Relaxed structures from a DFT study of these cases:
- isopropoxodimethylaluminium adsorbed on a full inhibitor layer of acetic acid (bound by AcOH + OH* → C2H3O2* + H2O; 3.4 per nm²) on amorphous SiO2 with 4.1 OH per nm²
- the reaction O-H* + AlMe2(OiPr) → O-AlMe2* + iPrOH (AlMe2(OiPr) = isopropoxodimethylaluminium) at a full inhibitor layer of acetic acid (bound by AcOH + OH* → C2H3O2* + H2O; 3.4 per nm²) on amorphous SiO2 with 4.1 OH per nm²
- the reaction O-H* + AlMe2(OiPr) → O-AlMe(OiPr)* + CH4 (AlMe2(OiPr) = isopropoxodimethylaluminium) at a full inhibitor layer of acetic acid (bound by AcOH + OH* → C2H3O2* + H2O; 3.4 per nm²) on amorphous SiO2 with 4.1 OH per nm²
- the reaction [C2H3O2]* + AlMe2(OiPr) → Me* + [C2H3O2]AlMe(OiPr) (AlMe2(OiPr) = isopropoxodimethylaluminium) at a full inhibitor layer of acetic acid (bound by AcOH + OH* → C2H3O2* + H2O; 3.4 per nm²) on amorphous SiO2 with 4.1 OH per nm²
- isopropoxodimethylaluminium adsorbed on a full inhibitor layer of acetic acid (bound by AcOH + OH* → C2H3O2* + H2O; 3.4 per nm²), less one molecule per cell, on amorphous SiO2 with 4.1 OH per nm²
- the reaction O-H* + AlMe2(OiPr) → O-AlMe2* + iPrOH (AlMe2(OiPr) = isopropoxodimethylaluminium) at a full inhibitor layer of acetic acid (bound by AcOH + OH* → C2H3O2* + H2O; 3.4 per nm²), less one molecule per cell, on amorphous SiO2 with 4.1 OH per nm²
- the reaction O-H* + AlMe2(OiPr) → O-AlMe(OiPr)* + CH4 (AlMe2(OiPr) = isopropoxodimethylaluminium) at a full inhibitor layer of acetic acid (bound by AcOH + OH* → C2H3O2* + H2O; 3.4 per nm²), less one molecule per cell, on amorphous SiO2 with 4.1 OH per nm²
- the reaction [C2H3O2]* + AlMe2(OiPr) → Me* + [C2H3O2]AlMe(OiPr) (AlMe2(OiPr) = isopropoxodimethylaluminium) at a full inhibitor layer of acetic acid (bound by AcOH + OH* → C2H3O2* + H2O; 3.4 per nm²), less one molecule per cell, on amorphous SiO2 with 4.1 OH per nm²

They can include metastable forms and reference structures, such as a clean host or a free molecule. Learned potentials proposed many of the starting structures, and made any amorphous part.

A slab (C8H20O64Si29), relaxed in r2SCAN+rVV10 with the first 34 atoms held:
121
Lattice="12.0481 0 0 -0.1842 12.0409 0 0 0 27.5" pbc="T T F"
H 6.495 8.504 6
H 1.397 2.37 6.221
H 5.891 4.253 6.189
H 11.44 11.547 6.235
O 0.269 11.591 6.618
O 0.771 2.226 6.933
O 8.161 3.645 7.092
H 10.633 4.226 7.212
Si 6.606 3.958 7.436
Si 6.571 8.685 7.449
Si 0.771 0.764 7.654
O 7.192 10.182 7.743
H 2.94 4.14 7.884
Si 9.444 3.98 8.027
O 5.941 2.668 8.148
O 7.549 7.546 8.092
O 5.076 8.57 8.086
O 2.237 0.405 8.21
O 6.488 5.182 8.481
O 9.145 0.083 8.704
O 11.695 0.874 8.784
O 9.067 5.368 8.81
O 3.884 10.753 8.875
O 9.703 2.679 8.951
Si 7.654 6.183 8.968
Si 7.948 10.878 9
Si 3.326 0.06 9.347
Si 10.2 1.178 9.301
Si 4.285 9.267 9.312
O 8.806 9.659 9.647
O 2.968 8.441 9.835
O 6.863 11.426 10.101
O 5.329 9.28 10.562
O 2.308 11.819 10.685
Si 3 4.299 9.326
O 3.006 5.893 9.466
O 4.471 1.164 9.662
Si 5.35 2.523 9.654
O 4.368 3.748 9.988
O 1.789 3.578 10.128
O 7.317 6.459 10.523
Si 2.846 7.022 10.58
O 6.539 2.663 10.755
O 10.338 1.102 10.906
Si 9.202 9.485 11.218
O 1.412 6.776 11.296
O 10.686 10.015 11.495
O 11.742 3.281 11.568
O 4.135 7.038 11.583
Si 1.314 3.313 11.659
O 9.008 7.975 11.745
Si 7.106 11.491 11.711
O 9.047 3.184 11.754
Si 10.459 2.371 11.922
Si 4.972 8.405 11.92
Si 7.598 2.477 11.957
Si 7.671 7.084 11.964
Si 2.006 0.29 12.133
O 7.893 0.895 12.054
O 8.197 10.388 12.093
O 1.97 1.921 12.207
O 0.324 11.814 12.355
O 6.409 7.961 12.522
O 1.763 4.568 12.607
Si 1.228 6.102 12.775
Si 11.415 10.611 12.808
O 5.882 11.263 12.751
O 3.998 9.254 12.889
O 7.975 5.936 13.049
O 2.753 11.616 13.254
O 10.73 1.824 13.408
O 7.044 2.879 13.436
O 11.763 6.064 13.383
O 0.217 9.357 13.367
O 1.966 7.234 13.692
O 10.374 11.263 13.884
Si 3.356 10.284 13.965
H 5.584 4.855 14.067
H 5.169 6.537 14.333
Si 1.149 8.48 14.36
Si 5.889 11.388 14.39
Si 10.239 0.713 14.469
Si 8.555 5.696 14.535
O 9.202 4.217 14.575
O 8.67 1.047 14.731
Si 7.326 1.936 14.736
O 6.099 0.896 14.796
C 5.209 5.557 14.814
Si 11.307 6.486 14.895
O 9.724 6.783 14.882
O 2.267 9.514 14.893
O 7.166 10.507 14.952
O 4.533 10.748 14.956
H 4.213 5.271 15.142
H 9.491 3.876 15.441
O 0.105 7.784 15.402
O 1.635 5 15.486
O 7.439 5.932 15.697
H 8.835 8.89 15.8
O 11.011 0.83 15.886
O 11.518 5.252 15.99
C 6.131 5.63 15.986
O 7.205 2.814 16.123
C 0.686 4.672 16.157
C 7.634 10.624 16.229
H 9.702 10.291 16.441
H 10.592 1.451 16.498
C 8.779 9.709 16.51
H 0.563 2.643 16.682
O 9.263 2.91 17.004
O 7.167 11.415 17.009
O 5.813 5.49 17.132
C 8.056 2.865 17.165
C 0.697 3.601 17.193
H 8.698 9.34 17.53
H 1.67 3.583 17.679
H 11.939 3.725 17.911
C 7.363 2.891 18.474
H 6.675 3.739 18.482
H 6.767 1.981 18.568
H 8.083 2.963 19.283

A slab (AlC13H33O65Si29), relaxed in r2SCAN+rVV10 with the first 34 atoms held:
141
Lattice="12.0481 0 0 -0.1842 12.0409 0 0 0 27.5" pbc="T T F"
H 6.495 8.504 6
H 1.397 2.37 6.221
H 5.891 4.253 6.189
H 11.44 11.547 6.235
O 0.269 11.591 6.618
O 0.771 2.226 6.933
O 8.161 3.645 7.092
H 10.633 4.226 7.212
Si 6.606 3.958 7.436
Si 6.571 8.685 7.449
Si 0.771 0.764 7.654
O 7.192 10.182 7.743
H 2.94 4.14 7.884
Si 9.444 3.98 8.027
O 5.941 2.668 8.148
O 7.549 7.546 8.092
O 5.076 8.57 8.086
O 2.237 0.405 8.21
O 6.488 5.182 8.481
O 9.145 0.083 8.704
O 11.695 0.874 8.784
O 9.067 5.368 8.81
O 3.884 10.753 8.875
O 9.703 2.679 8.951
Si 7.654 6.183 8.968
Si 7.948 10.878 9
Si 3.326 0.06 9.347
Si 10.2 1.178 9.301
Si 4.285 9.267 9.312
O 8.806 9.659 9.647
O 2.968 8.441 9.835
O 6.863 11.426 10.101
O 5.329 9.28 10.562
O 2.308 11.819 10.685
Si 2.993 4.298 9.33
O 2.965 5.89 9.487
O 4.468 1.168 9.665
Si 5.35 2.527 9.658
O 4.369 3.756 9.981
O 1.793 3.561 10.137
O 7.299 6.479 10.506
Si 2.838 7.029 10.596
O 6.527 2.663 10.776
O 10.333 1.099 10.906
Si 9.208 9.49 11.215
O 1.415 6.802 11.345
O 10.693 10.019 11.492
O 11.74 3.27 11.568
O 4.139 7.035 11.581
Si 1.31 3.307 11.666
O 9.016 7.98 11.727
Si 7.111 11.493 11.71
O 9.042 3.182 11.759
Si 10.451 2.368 11.921
Si 7.686 7.078 11.946
Si 4.987 8.392 11.921
Si 7.592 2.481 11.978
Si 2.01 0.287 12.134
O 7.887 0.897 12.067
O 8.207 10.396 12.093
O 1.976 1.918 12.223
O 0.329 11.815 12.361
O 6.423 7.95 12.524
O 1.748 4.562 12.619
O 5.884 11.255 12.748
Si 1.216 6.093 12.807
Si 11.429 10.602 12.805
O 4.007 9.242 12.89
O 8.041 5.901 12.968
O 0.249 9.346 13.339
O 2.763 11.613 13.254
O 10.721 1.82 13.406
O 11.755 6.055 13.429
O 7.064 2.868 13.471
O 1.96 7.19 13.764
O 10.396 11.249 13.895
Si 3.363 10.273 13.959
Si 1.151 8.478 14.371
Si 5.901 11.367 14.384
Si 10.265 0.705 14.475
Si 8.485 5.761 14.526
H 3.405 2.036 14.624
O 9.156 4.287 14.663
O 6.131 0.868 14.814
O 8.696 1.024 14.771
Si 7.351 1.924 14.764
O 9.677 6.865 14.842
Si 11.249 6.539 14.907
O 2.272 9.514 14.894
O 7.182 10.472 14.928
O 4.537 10.746 14.955
H 6.179 5.576 15.195
O 0.074 7.827 15.406
H 9.407 3.963 15.546
H 6.8 7.199 15.537
O 1.402 4.676 15.627
C 7.035 6.132 15.584
C 3.208 1.965 15.689
O 4.559 3.967 15.837
H 8.909 8.895 15.798
O 11.082 0.825 15.868
H 2.138 1.881 15.881
H 3.696 1.071 16.085
O 11.387 5.399 16.105
H 3.19 6.78 16.087
O 7.258 2.728 16.197
C 7.588 10.539 16.225
C 3.749 3.149 16.391
C 0.454 4.686 16.376
H 9.68 10.366 16.38
H 10.734 1.493 16.473
C 8.804 9.72 16.496
H 7.19 5.849 16.625
O 9.317 2.894 17.049
O 7.012 11.224 17.036
C 3.472 6.685 17.139
C 8.134 2.641 17.215
Al 4.425 5.017 17.409
H 4.07 7.562 17.403
H 8.783 9.372 17.527
O 3.445 3.419 17.608
C 0.352 3.974 17.684
H 2.547 6.747 17.72
H 1.092 3.184 17.752
H 11.387 3.611 17.844
H 7.043 1.267 18.364
C 7.513 2.244 18.498
H 0.564 4.703 18.472
O 5.778 4.958 18.464
H 6.379 6.936 18.518
H 8.372 5.434 18.635
H 6.731 2.971 18.735
C 6.361 6.045 19.166
H 8.26 2.208 19.286
C 7.795 5.69 19.526
H 8.288 6.527 20.024
H 4.522 6.659 20.121
H 7.81 4.832 20.201
C 5.537 6.373 20.401
H 5.98 7.198 20.963
H 5.482 5.497 21.052

A slab (C7H20O62Si29), relaxed in r2SCAN+rVV10 with the first 34 atoms held:
118
Lattice="12.0481 0 0 -0.1842 12.0409 0 0 0 27.5" pbc="T T F"
H 6.495 8.504 6
H 1.397 2.37 6.221
H 5.891 4.253 6.189
H 11.44 11.547 6.235
O 0.269 11.591 6.618
O 0.771 2.226 6.933
O 8.161 3.645 7.092
H 10.633 4.226 7.212
Si 6.606 3.958 7.436
Si 6.571 8.685 7.449
Si 0.771 0.764 7.654
O 7.192 10.182 7.743
H 2.94 4.14 7.884
Si 9.444 3.98 8.027
O 5.941 2.668 8.148
O 7.549 7.546 8.092
O 5.076 8.57 8.086
O 2.237 0.405 8.21
O 6.488 5.182 8.481
O 9.145 0.083 8.704
O 11.695 0.874 8.784
O 9.067 5.368 8.81
O 3.884 10.753 8.875
O 9.703 2.679 8.951
Si 7.654 6.183 8.968
Si 7.948 10.878 9
Si 3.326 0.06 9.347
Si 10.2 1.178 9.301
Si 4.285 9.267 9.312
O 8.806 9.659 9.647
O 2.968 8.441 9.835
O 6.863 11.426 10.101
O 5.329 9.28 10.562
O 2.308 11.819 10.685
Si 3 4.298 9.326
O 3.004 5.893 9.463
O 4.471 1.164 9.664
Si 5.35 2.524 9.655
O 4.367 3.748 9.986
O 1.79 3.579 10.132
O 7.311 6.466 10.517
Si 2.847 7.022 10.578
O 6.536 2.665 10.76
O 10.335 1.101 10.907
Si 9.201 9.487 11.217
O 1.41 6.775 11.292
O 10.686 10.016 11.495
O 11.741 3.277 11.567
O 4.134 7.036 11.581
Si 1.312 3.311 11.66
O 9.008 7.978 11.74
Si 7.107 11.495 11.711
O 9.044 3.185 11.759
Si 10.455 2.371 11.921
Si 4.978 8.396 11.921
Si 7.593 2.483 11.965
Si 7.677 7.077 11.959
Si 2.007 0.289 12.134
O 7.889 0.9 12.058
O 8.199 10.393 12.094
O 1.969 1.92 12.211
O 0.325 11.814 12.358
O 6.413 7.951 12.525
O 1.751 4.566 12.614
Si 1.222 6.103 12.769
Si 11.415 10.611 12.807
O 5.882 11.267 12.752
O 4.003 9.251 12.887
O 8.012 5.921 13.018
O 2.752 11.612 13.255
O 10.725 1.83 13.412
O 7.047 2.881 13.448
O 11.756 6.066 13.379
O 0.212 9.358 13.375
O 1.959 7.232 13.69
O 10.373 11.265 13.883
Si 3.357 10.277 13.961
Si 1.147 8.476 14.361
Si 5.887 11.389 14.389
Si 10.236 0.714 14.468
O 9.144 4.233 14.637
Si 8.498 5.73 14.555
O 8.668 1.04 14.739
Si 7.33 1.938 14.743
O 6.104 0.894 14.806
Si 11.293 6.49 14.886
O 9.715 6.792 14.896
O 2.269 9.508 14.894
O 7.167 10.505 14.95
O 4.532 10.746 14.955
H 9.621 4.005 15.446
O 0.105 7.777 15.406
O 1.626 5.021 15.539
H 6.268 5.404 15.53
H 6.763 7.099 15.579
C 7.112 6.071 15.714
H 8.87 8.907 15.796
O 10.998 0.833 15.892
O 11.488 5.236 15.971
O 7.185 2.792 16.149
C 0.657 4.658 16.156
C 7.624 10.612 16.228
H 9.709 10.347 16.37
H 10.538 1.426 16.504
C 8.807 9.74 16.491
H 0.492 2.61 16.588
H 7.426 5.959 16.754
O 7.122 11.361 17.029
O 9.22 2.782 17.108
C 0.634 3.541 17.144
C 8.011 2.87 17.199
H 8.778 9.397 17.524
H 1.598 3.483 17.645
H 11.865 3.643 17.854
H 6.5 3.839 18.344
C 7.277 3.087 18.479
H 6.777 2.15 18.736
H 7.966 3.365 19.27

A molecule (AlC6H13O3), relaxed in r2SCAN+rVV10:
23
AlC6H13O3
C -0.575 -1.174 -3.272
C -0.552 -0.266 -2.097
O 0.385 0.586 -1.932
O -1.468 -0.279 -1.209
H -0.774 -0.578 -4.164
H -1.344 -1.932 -3.161
H 0.407 -1.627 -3.401
Al -0.527 1.151 -0.36
C -1.367 2.886 -0.459
H -0.645 3.689 -0.292
H -2.142 2.997 0.303
H -1.835 3.066 -1.429
C -0.13 -1.432 2.184
C 0.853 -0.59 1.386
C 2.133 -0.327 2.159
O 0.255 0.648 1.054
H -0.403 -0.906 3.102
H 0.304 -2.397 2.452
H -1.04 -1.61 1.607
H 1.113 -1.139 0.464
H 2.821 0.275 1.565
H 1.902 0.22 3.075
H 2.629 -1.262 2.426
